Relaxed surfaces of Hf3TeAs2Si3 (Pnma)

Miller indices refer to the conventional cell with roughly a = 6.8 Å, b = 11.0 Å, c = 9.0 Å. A slab's termination, or an adsorbate's site, needn't be the most stable one. Unless it was free, the lattice is the bulk crystal's, which may come from another functional.

A (101) slab (16 As, 24 Hf, 24 Si and 8 Te atoms), relaxed in RPBE:
72
Lattice="11.1044 0 0 0 11.4446 0 0 0 25.4863" pbc="T T F"
Te 8.328 4.219 7.145
As 0.951 4.016 7.557
As 4.601 4.016 7.557
Hf 6.455 2.144 7.939
Hf 10.202 2.144 7.939
Hf 2.776 2.147 7.974
Te 2.776 10.553 8.379
As 6.497 10.884 8.627
As 10.16 10.884 8.627
Si 8.328 7.355 9.145
Si 0.971 7.348 9.163
Si 4.581 7.348 9.163
Hf 2.776 5.141 9.43
Hf 6.358 5.191 9.386
Hf 10.299 5.191 9.386
Si 8.328 1.027 9.646
Si 0.879 0.995 9.655
Si 4.673 0.995 9.655
Si 6.435 2.515 10.497
Si 10.221 2.515 10.497
Hf 0.833 9.745 10.537
Hf 4.719 9.745 10.537
Hf 8.328 9.802 10.539
Si 2.776 2.477 10.557
Si 6.45 7.613 10.672
Si 10.207 7.613 10.672
Si 2.776 7.618 10.778
As 0.923 4.397 11.413
As 4.629 4.397 11.413
Te 8.328 4.442 11.436
Hf 8.328 1.547 12.393
Hf 0.826 1.559 12.381
Hf 4.726 1.559 12.381
Te 2.776 10.834 12.494
As 6.495 10.896 12.522
As 10.161 10.896 12.522
As 0.943 8.032 12.965
As 4.609 8.032 12.965
Te 8.328 8.094 12.992
Hf 2.776 5.936 13.093
Hf 6.378 5.924 13.105
Hf 10.279 5.924 13.105
Te 2.776 3.042 14.051
As 6.475 3.087 14.074
As 10.181 3.087 14.074
Si 8.328 11.31 14.709
Si 0.898 11.315 14.814
Si 4.655 11.315 14.814
Si 8.328 5.007 14.929
Hf 2.776 9.126 14.948
Hf 6.385 9.183 14.949
Hf 10.271 9.183 14.949
Si 0.883 4.968 14.989
Si 4.669 4.968 14.989
Si 2.776 6.456 15.841
Si 6.432 6.488 15.831
Si 10.225 6.488 15.831
Hf 0.806 2.293 16.1
Hf 4.746 2.293 16.1
Hf 8.328 2.343 16.056
Si 2.776 0.128 16.342
Si 6.523 0.136 16.323
Si 10.133 0.136 16.323
As 0.945 8.044 16.86
As 4.607 8.044 16.86
Te 8.328 8.376 17.107
Hf 0.903 5.34 17.547
Hf 4.65 5.34 17.547
Hf 8.328 5.337 17.512
As 6.503 3.467 17.929
As 10.153 3.467 17.929
Te 2.776 3.264 18.342

A (101) slab with H added as an adsorbate (16 As, 1 H, 24 Hf, 24 Si and 8 Te atoms), relaxed in RPBE with the first 36 atoms held:
73
Lattice="11.1044 0 0 0 11.4446 0 0 0 25.4863" pbc="T T F"
Te 8.328 4.219 5.895
As 0.951 4.016 6.307
As 4.601 4.016 6.307
Hf 2.776 2.147 6.724
Hf 6.455 2.144 6.689
Hf 10.202 2.144 6.689
Te 2.776 10.553 7.129
As 6.497 10.884 7.377
As 10.16 10.884 7.377
Si 0.971 7.348 7.913
Si 4.581 7.348 7.913
Si 8.328 7.355 7.895
Hf 6.358 5.191 8.136
Hf 10.299 5.191 8.136
Hf 2.776 5.141 8.18
Si 0.879 0.995 8.405
Si 4.673 0.995 8.405
Si 8.328 1.027 8.396
Si 6.435 2.515 9.247
Si 10.221 2.515 9.247
Si 2.776 2.477 9.307
Hf 0.833 9.745 9.287
Hf 4.719 9.745 9.287
Hf 8.328 9.802 9.289
Si 6.45 7.613 9.422
Si 10.207 7.613 9.422
Si 2.776 7.618 9.528
As 0.923 4.397 10.163
As 4.629 4.397 10.163
Te 8.328 4.442 10.186
Hf 8.328 1.547 11.143
Hf 0.826 1.559 11.131
Hf 4.726 1.559 11.131
Te 2.776 10.834 11.244
As 6.495 10.896 11.272
As 10.161 10.896 11.272
As 0.944 8.024 11.719
As 4.602 8.028 11.698
Te 8.332 8.085 11.729
Hf 6.374 5.92 11.844
Hf 2.776 5.933 11.864
Hf 10.276 5.922 11.877
Te 2.767 3.053 12.811
As 6.472 3.104 12.822
As 10.193 3.115 12.84
Si 8.343 11.298 13.436
Si 0.904 11.32 13.574
Si 4.641 11.297 13.555
Si 8.317 5 13.716
Hf 2.777 9.115 13.692
Hf 6.384 9.181 13.664
Hf 10.276 9.179 13.688
Si 0.874 4.969 13.778
Si 4.688 4.966 13.782
Si 6.441 6.491 14.526
Si 2.81 6.454 14.642
Si 10.188 6.49 14.624
Hf 4.738 2.273 14.833
Hf 8.339 2.321 14.793
Hf 0.8 2.307 14.885
Si 6.526 0.12 15.027
Si 2.776 0.124 15.096
Si 10.133 0.131 15.067
As 0.937 8.032 15.621
As 4.611 8.05 15.571
Te 8.32 8.399 15.811
Hf 0.893 5.342 16.346
Hf 8.153 5.377 16.349
Hf 4.873 5.369 16.417
As 6.523 3.297 16.607
As 10.118 3.513 16.684
Te 2.826 3.334 17.094
H 6.509 6.091 17.371

A (101) slab with H added as an adsorbate (16 As, 1 H, 24 Hf, 24 Si and 8 Te atoms), relaxed in RPBE with the first 36 atoms held:
73
Lattice="11.1044 0 0 0 11.4446 0 0 0 25.4863" pbc="T T F"
Te 8.328 4.219 5.895
As 0.951 4.016 6.307
As 4.601 4.016 6.307
Hf 2.776 2.147 6.724
Hf 6.455 2.144 6.689
Hf 10.202 2.144 6.689
Te 2.776 10.553 7.129
As 6.497 10.884 7.377
As 10.16 10.884 7.377
Si 0.971 7.348 7.913
Si 4.581 7.348 7.913
Si 8.328 7.355 7.895
Hf 6.358 5.191 8.136
Hf 10.299 5.191 8.136
Hf 2.776 5.141 8.18
Si 0.879 0.995 8.405
Si 4.673 0.995 8.405
Si 8.328 1.027 8.396
Si 6.435 2.515 9.247
Si 10.221 2.515 9.247
Si 2.776 2.477 9.307
Hf 0.833 9.745 9.287
Hf 4.719 9.745 9.287
Hf 8.328 9.802 9.289
Si 6.45 7.613 9.422
Si 10.207 7.613 9.422
Si 2.776 7.618 9.528
As 0.923 4.397 10.163
As 4.629 4.397 10.163
Te 8.328 4.442 10.186
Hf 8.328 1.547 11.143
Hf 0.826 1.559 11.131
Hf 4.726 1.559 11.131
Te 2.776 10.834 11.244
As 6.495 10.896 11.272
As 10.161 10.896 11.272
As 0.94 8.041 11.712
As 4.612 8.041 11.712
Te 8.328 8.107 11.744
Hf 2.776 5.951 11.839
Hf 6.382 5.936 11.854
Hf 10.274 5.936 11.854
Te 2.776 3.067 12.786
As 6.486 3.113 12.793
As 10.171 3.113 12.793
Si 8.328 11.321 13.464
Hf 2.776 9.083 13.642
Si 0.875 11.327 13.564
Si 4.677 11.327 13.564
Si 0.878 4.985 13.731
Si 4.674 4.985 13.731
Si 8.328 5.033 13.679
Hf 6.387 9.191 13.704
Hf 10.27 9.191 13.704
Si 2.776 6.442 14.578
Si 6.435 6.504 14.575
Si 10.222 6.504 14.575
Hf 0.763 2.341 14.825
Hf 4.789 2.341 14.825
Hf 8.328 2.365 14.789
Si 2.776 0.297 15.022
Si 6.532 0.163 15.08
Si 10.124 0.163 15.08
As 0.98 8.05 15.593
As 4.572 8.05 15.593
Te 8.328 8.4 15.862
Hf 0.901 5.354 16.289
Hf 4.651 5.354 16.289
Hf 8.328 5.363 16.26
H 2.776 10.895 16.27
As 6.51 3.487 16.676
As 10.147 3.487 16.676
Te 2.776 3.266 17.056

A (101) slab with OH added as an adsorbate (16 As, 1 H, 24 Hf, 1 O, 24 Si and 8 Te atoms), relaxed in RPBE with the first 36 atoms held:
74
Lattice="11.1044 0 0 0 11.4446 0 0 0 25.4863" pbc="T T F"
Te 8.328 4.219 5.895
As 0.951 4.016 6.307
As 4.601 4.016 6.307
Hf 2.776 2.147 6.724
Hf 6.455 2.144 6.689
Hf 10.202 2.144 6.689
Te 2.776 10.553 7.129
As 6.497 10.884 7.377
As 10.16 10.884 7.377
Si 0.971 7.348 7.913
Si 4.581 7.348 7.913
Si 8.328 7.355 7.895
Hf 6.358 5.191 8.136
Hf 10.299 5.191 8.136
Hf 2.776 5.141 8.18
Si 0.879 0.995 8.405
Si 4.673 0.995 8.405
Si 8.328 1.027 8.396
Si 6.435 2.515 9.247
Si 10.221 2.515 9.247
Si 2.776 2.477 9.307
Hf 0.833 9.745 9.287
Hf 4.719 9.745 9.287
Hf 8.328 9.802 9.289
Si 6.45 7.613 9.422
Si 10.207 7.613 9.422
Si 2.776 7.618 9.528
As 0.923 4.397 10.163
As 4.629 4.397 10.163
Te 8.328 4.442 10.186
Hf 8.328 1.547 11.143
Hf 0.826 1.559 11.131
Hf 4.726 1.559 11.131
Te 2.776 10.834 11.244
As 6.495 10.896 11.272
As 10.161 10.896 11.272
As 0.944 8.023 11.72
As 4.603 8.028 11.699
Te 8.333 8.085 11.731
Hf 2.778 5.935 11.866
Hf 6.374 5.916 11.852
Hf 10.277 5.921 11.88
Te 2.766 3.056 12.805
As 6.47 3.108 12.814
As 10.197 3.117 12.836
Si 8.346 11.3 13.434
Si 0.905 11.319 13.572
Si 4.639 11.296 13.553
Si 8.318 5 13.721
Hf 2.778 9.113 13.691
Hf 6.384 9.182 13.663
Hf 10.279 9.179 13.688
Si 0.874 4.971 13.783
Si 4.684 4.963 13.784
Si 6.437 6.487 14.525
Si 2.815 6.447 14.649
Si 10.186 6.481 14.633
Hf 4.735 2.276 14.821
Hf 8.343 2.329 14.783
Hf 0.802 2.307 14.882
Si 6.526 0.121 15.022
Si 2.775 0.121 15.097
Si 10.136 0.132 15.065
As 0.939 8.026 15.619
As 4.603 8.072 15.577
Te 8.329 8.429 15.821
Hf 0.895 5.337 16.349
Hf 8.149 5.392 16.386
Hf 4.878 5.382 16.458
As 6.524 3.285 16.579
As 10.113 3.513 16.683
Te 2.832 3.329 17.093
O 6.497 6.113 17.751
H 6.49 7.075 17.902

A (101) slab with OH added as an adsorbate (16 As, 1 H, 24 Hf, 1 O, 24 Si and 8 Te atoms), relaxed in RPBE with the first 36 atoms held:
74
Lattice="11.1044 0 0 0 11.4446 0 0 0 25.4863" pbc="T T F"
Te 8.328 4.219 5.895
As 0.951 4.016 6.307
As 4.601 4.016 6.307
Hf 2.776 2.147 6.724
Hf 6.455 2.144 6.689
Hf 10.202 2.144 6.689
Te 2.776 10.553 7.129
As 6.497 10.884 7.377
As 10.16 10.884 7.377
Si 0.971 7.348 7.913
Si 4.581 7.348 7.913
Si 8.328 7.355 7.895
Hf 6.358 5.191 8.136
Hf 10.299 5.191 8.136
Hf 2.776 5.141 8.18
Si 0.879 0.995 8.405
Si 4.673 0.995 8.405
Si 8.328 1.027 8.396
Si 6.435 2.515 9.247
Si 10.221 2.515 9.247
Si 2.776 2.477 9.307
Hf 0.833 9.745 9.287
Hf 4.719 9.745 9.287
Hf 8.328 9.802 9.289
Si 6.45 7.613 9.422
Si 10.207 7.613 9.422
Si 2.776 7.618 9.528
As 0.923 4.397 10.163
As 4.629 4.397 10.163
Te 8.328 4.442 10.186
Hf 8.328 1.547 11.143
Hf 0.826 1.559 11.131
Hf 4.726 1.559 11.131
Te 2.776 10.834 11.244
As 6.495 10.896 11.272
As 10.161 10.896 11.272
As 0.939 8.023 11.716
As 4.609 8.035 11.694
Te 8.329 8.084 11.739
Hf 2.783 5.934 11.854
Hf 6.371 5.924 11.873
Hf 10.277 5.919 11.865
Te 2.783 3.053 12.8
As 6.464 3.117 12.828
As 10.189 3.102 12.83
Si 8.336 11.309 13.454
Si 0.892 11.308 13.557
Si 4.651 11.307 13.551
Si 8.313 5.002 13.705
Hf 2.773 9.117 13.675
Hf 6.385 9.179 13.682
Hf 10.269 9.176 13.694
Si 0.884 4.961 13.754
Si 4.68 4.973 13.784
Si 2.801 6.448 14.635
Si 6.416 6.486 14.621
Si 10.219 6.477 14.599
Hf 8.323 2.342 14.797
Hf 0.819 2.287 14.852
Hf 4.744 2.294 14.858
Si 2.773 0.117 15.07
Si 6.52 0.13 15.05
Si 10.134 0.127 15.071
As 4.587 8.112 15.537
As 0.936 8.017 15.609
Te 8.328 8.362 15.855
Hf 0.904 5.327 16.32
Hf 8.316 5.318 16.3
As 6.516 3.424 16.649
Hf 4.679 5.424 16.554
As 10.156 3.451 16.677
Te 2.771 3.235 17.053
O 4.906 6.186 18.35
H 4.895 7.067 18.748
